Relaxed surfaces of YScSeS (R3m)

Miller indices refer to the conventional cell with roughly a = 3.8 Å, c = 20.1 Å. A slab's termination, or an adsorbate's site, needn't be the most stable one. Unless it was free, the lattice is the bulk crystal's, which may come from another functional.

A (01-12) slab (3 S, 3 Sc, 3 Se and 3 Y atoms), relaxed in RPBE with the first 7 atoms held:
12
Lattice="3.8328 0 0 0 7.1376 0 0 0 23.2355" pbc="T T F"
Se 0 1.104 6.344
Y 1.916 6.244 6.971
S 0 4.324 7.32
Sc 1.916 2.547 7.968
Se 1.916 0.113 9.556
Y 0 5.071 10.009
S 1.916 3.234 10.573
Sc 0 1.527 11.224
Se 0 6.169 12.744
Y 1.916 3.977 13.107
Sc 1.916 0.608 13.898
S 0 2.296 14

A (01-12) slab with N added as an adsorbate (1 N, 6 S, 6 Sc, 6 Se and 6 Y atoms), relaxed in RPBE with the first 14 atoms held:
25
Lattice="-7.6655 0 0 -3.8328 -7.1376 0 0 0 23.2355" pbc="T T F"
Se -7.666 -6.033 6.344
Se -3.833 -6.033 6.344
Y -5.749 -0.894 6.971
Y -1.916 -0.894 6.971
S -7.666 -2.814 7.32
S -3.833 -2.814 7.32
Sc -9.582 -4.591 7.968
Sc -5.749 -4.591 7.968
Se -9.582 -7.025 9.556
Se -5.749 -7.025 9.556
Y -7.666 -2.066 10.009
Y -3.833 -2.066 10.009
S -9.582 -3.904 10.573
S -5.749 -3.904 10.573
Sc -3.833 -5.544 11.122
Sc -7.666 -5.571 11.279
Se -7.666 -0.862 12.567
Se -3.833 -0.896 12.959
Y -5.824 -3.039 13.056
Y -1.841 -3.039 13.056
S -3.833 -4.653 13.7
S -7.666 -4.785 14.035
Sc -9.984 -6.567 14.403
Sc -5.347 -6.567 14.403
N -3.833 -7.053 15.457

A (01-12) slab with N added as an adsorbate (1 N, 6 S, 6 Sc, 6 Se and 6 Y atoms), relaxed in RPBE with the first 14 atoms held:
25
Lattice="-7.6655 0 0 -3.8328 -7.1376 0 0 0 23.2355" pbc="T T F"
Se -7.666 -6.033 6.344
Se -3.833 -6.033 6.344
Y -5.749 -0.894 6.971
Y -1.916 -0.894 6.971
S -7.666 -2.814 7.32
S -3.833 -2.814 7.32
Sc -9.582 -4.591 7.968
Sc -5.749 -4.591 7.968
Se -9.582 -7.025 9.556
Se -5.749 -7.025 9.556
Y -7.666 -2.066 10.009
Y -3.833 -2.066 10.009
S -9.582 -3.904 10.573
S -5.749 -3.904 10.573
Sc -7.719 -5.573 11.173
Sc -3.779 -5.573 11.173
Se -7.618 -0.889 12.647
Se -3.88 -0.889 12.647
Y -5.749 -3.097 13.049
Sc -9.582 -6.45 13.82
Y -1.916 -2.71 13.928
S -7.677 -4.771 13.953
S -3.821 -4.771 13.953
Sc -5.749 -6.677 14.275
N -1.916 -1.137 15.245

A (01-12) slab (6 S, 6 Sc, 6 Se and 6 Y atoms), relaxed in RPBE with the first 14 atoms held:
24
Lattice="-7.6655 0 0 -3.8328 -7.1376 0 0 0 23.2355" pbc="T T F"
Se -7.666 -6.033 6.344
Se -3.833 -6.033 6.344
Y -5.749 -0.894 6.971
Y -1.916 -0.894 6.971
S -7.666 -2.814 7.32
S -3.833 -2.814 7.32
Sc -9.582 -4.591 7.968
Sc -5.749 -4.591 7.968
Se -9.582 -7.025 9.556
Se -5.749 -7.025 9.556
Y -7.666 -2.066 10.009
Y -3.833 -2.066 10.009
S -9.582 -3.904 10.573
S -5.749 -3.904 10.573
Sc -7.666 -5.616 11.225
Sc -3.833 -5.614 11.226
Se -7.666 -0.972 12.743
Se -3.833 -0.971 12.741
Y -5.748 -3.161 13.108
Y -1.918 -3.161 13.108
Sc -9.583 -6.533 13.895
Sc -5.748 -6.533 13.895
S -7.666 -4.842 14.006
S -3.833 -4.842 14.008
